Relaxed structures from a DFT study of atomic Si adsorbed on Rh(211)

They can include metastable forms and reference structures, such as a clean host or a free molecule. Learned potentials proposed many of the starting structures, and made any amorphous part.

A slab (Rh72Si), relaxed in rev-vdW-DF2 with the first 36 atoms held:
73
Lattice="10.4379 0 0 -2.0876 10.227 0 0 0 22.5" pbc="T T F"
Rh 9.394 0.852 6
Rh 7.307 2.557 6
Rh 5.219 4.261 6
Rh 3.131 5.966 6
Rh 1.044 7.67 6
Rh -1.044 9.375 6
Rh 3.479 0 6.778
Rh 1.392 1.704 6.778
Rh -0.696 3.409 6.778
Rh 7.654 5.114 6.778
Rh 5.567 6.818 6.778
Rh 3.479 8.523 6.778
Rh 5.915 0.852 7.556
Rh 3.827 2.557 7.556
Rh 1.74 4.261 7.556
Rh -0.348 5.966 7.556
Rh 8.002 7.67 7.556
Rh 5.915 9.375 7.556
Rh 0 0 8.334
Rh 8.35 1.704 8.334
Rh 6.263 3.409 8.334
Rh 4.175 5.114 8.334
Rh 2.088 6.818 8.334
Rh 0 8.523 8.334
Rh 2.436 0.852 9.112
Rh 0.348 2.557 9.112
Rh 8.698 4.261 9.112
Rh 6.611 5.966 9.112
Rh 4.523 7.67 9.112
Rh 2.436 9.375 9.112
Rh 6.959 0 9.89
Rh 4.871 1.704 9.89
Rh 2.783 3.409 9.89
Rh 0.696 5.114 9.89
Rh -1.392 6.818 9.89
Rh 6.959 8.523 9.89
Rh 5.219 4.237 10.624
Rh 3.121 5.953 10.641
Rh 1.02 7.665 10.624
Rh 9.384 0.84 10.654
Rh 7.3 2.538 10.656
Rh -1.061 9.364 10.656
Rh 1.372 1.682 11.404
Rh 9.724 3.385 11.404
Rh 7.635 5.091 11.397
Rh 5.542 6.797 11.412
Rh 3.464 8.494 11.412
Rh 1.373 10.203 11.397
Rh 5.916 0.848 12.179
Rh 3.824 2.559 12.183
Rh 1.736 4.256 12.185
Rh -0.345 5.963 12.183
Rh 7.998 7.671 12.179
Rh 5.902 9.359 12.186
Rh 10.431 0 13.046
Rh 8.352 1.697 13.046
Rh 6.273 3.401 13.03
Rh 4.226 5.088 12.995
Rh 2.053 6.862 12.995
Rh -0.01 8.531 13.029
Rh 2.422 0.838 13.695
Rh 0.351 2.56 13.714
Rh 8.687 4.245 13.695
Rh 6.632 5.959 13.704
Rh 2.425 9.394 13.704
Rh 4.483 7.621 13.83
Rh 4.838 1.671 14.419
Rh 9.02 6.779 14.419
Rh 6.924 8.472 14.421
Rh 4.829 10.182 14.421
Rh 2.79 3.395 14.46
Rh 0.681 5.117 14.46
Si 3.001 5.806 14.881

A slab (Rh72Si), relaxed in rev-vdW-DF2 with the first 36 atoms held:
73
Lattice="10.4379 0 0 -2.0876 10.227 0 0 0 22.5" pbc="T T F"
Rh 9.394 0.852 6
Rh 7.307 2.557 6
Rh 5.219 4.261 6
Rh 3.131 5.966 6
Rh 1.044 7.67 6
Rh -1.044 9.375 6
Rh 3.479 0 6.778
Rh 1.392 1.704 6.778
Rh -0.696 3.409 6.778
Rh 7.654 5.114 6.778
Rh 5.567 6.818 6.778
Rh 3.479 8.523 6.778
Rh 5.915 0.852 7.556
Rh 3.827 2.557 7.556
Rh 1.74 4.261 7.556
Rh -0.348 5.966 7.556
Rh 8.002 7.67 7.556
Rh 5.915 9.375 7.556
Rh 0 0 8.334
Rh 8.35 1.704 8.334
Rh 6.263 3.409 8.334
Rh 4.175 5.114 8.334
Rh 2.088 6.818 8.334
Rh 0 8.523 8.334
Rh 2.436 0.852 9.112
Rh 0.348 2.557 9.112
Rh 8.698 4.261 9.112
Rh 6.611 5.966 9.112
Rh 4.523 7.67 9.112
Rh 2.436 9.375 9.112
Rh 6.959 0 9.89
Rh 4.871 1.704 9.89
Rh 2.783 3.409 9.89
Rh 0.696 5.114 9.89
Rh -1.392 6.818 9.89
Rh 6.959 8.523 9.89
Rh 7.32 2.534 10.621
Rh 5.195 4.27 10.621
Rh 9.388 0.836 10.656
Rh 3.116 5.957 10.656
Rh 1.036 7.664 10.655
Rh -1.048 9.366 10.655
Rh 1.373 1.685 11.404
Rh 9.713 3.391 11.422
Rh 7.644 5.101 11.4
Rh 5.555 6.786 11.422
Rh 3.464 8.5 11.404
Rh 1.371 10.202 11.403
Rh 5.906 0.843 12.182
Rh 3.82 2.547 12.182
Rh 1.733 4.264 12.181
Rh -0.361 5.966 12.181
Rh 8.005 7.657 12.181
Rh 5.919 9.368 12.181
Rh 6.236 3.376 12.853
Rh 8.367 1.681 13.035
Rh 4.149 5.126 13.035
Rh 2.079 6.822 13.042
Rh -2.082 10.22 13.042
Rh -0.002 8.521 13.062
Rh 2.456 0.851 13.712
Rh 0.353 2.542 13.707
Rh 4.508 7.672 13.707
Rh 2.43 9.395 13.712
Rh 8.675 4.22 13.808
Rh 6.574 5.935 13.808
Rh 2.756 3.383 14.424
Rh 0.659 5.064 14.417
Rh 9.02 6.786 14.43
Rh 6.917 8.477 14.417
Rh 4.851 10.195 14.424
Rh 4.967 1.822 14.482
Si 6.587 3.806 15.05
